Relaxed crystal structures

Ba2Cd(BO3)2 (C2/m), relaxed in r2SCANh:
{"group": "C2/m", "cell": {"a": 9.67, "b": 5.367, "c": 6.553, "beta": 118.62}, "sites": [["Ba", "4i", 0.2106, 0, 0.6868], ["Cd", "2a", 0, 0, 0], ["B", "4i", 0.4392, 0, 0.2407], ["O", "4i", 0.2812, 0, 0.1736], ["O", "8j", 0.0208, 0.2781, 0.2732]]}

LiBO2 (I-42d), relaxed in r2SCANh:
{"group": "I-42d", "cell": {"a": 4.166, "c": 6.52}, "sites": [["B", "4a", 0, 0, 0], ["Li", "4b", 0, 0, 0.5], ["O", "8d", 0.1587, 0.25, 0.125]]}

LiBO2 (Cmc21), relaxed in r2SCANh:
{"group": "Cmc2_1", "cell": {"a": 3.28, "b": 10.617, "c": 4.344}, "sites": [["Li", "4a", 0, 0.2198, 0.612], ["B", "4a", 0, 0.0638, 0.1447], ["O", "4a", 0, 0.0442, 0.4646], ["O", "4a", 0, 0.1815, 0.0461]]}

LiBO2 (P21), relaxed in r2SCANh:
{"group": "P2_1", "cell": {"a": 3.253, "b": 4.341, "c": 5.364, "beta": 100.53}, "sites": [["Li", "2a", 0.2355, 0.612, 0.437], ["B", "2a", 0.0763, 0.1449, 0.1263], ["O", "2a", 0.066, 0.4647, 0.0857], ["O", "2a", 0.2108, 0.0464, 0.36]]}

LiB3O5 (Amm2), relaxed in r2SCANh:
{"group": "Amm2", "cell": {"a": 3.172, "b": 12.414, "c": 4.591}, "sites": [["Li", "2b", 0.5, 0, 0.8], ["B", "2a", 0, 0, 0.3098], ["B", "4d", 0, 0.1985, 0.2116], ["O", "2a", 0, 0, 0.5889], ["O", "4d", 0, 0.0927, 0.1292], ["O", "4d", 0, 0.2234, 0.5025]]}

LiBO2 (R-3m), relaxed in r2SCANh:
{"group": "R-3m", "cell": {"a": 3.134, "c": 14.356}, "sites": [["Li", "3a", 0, 0, 0], ["B", "3b", 0, 0, 0.5], ["O", "6c", 0, 0, 0.4127]]}
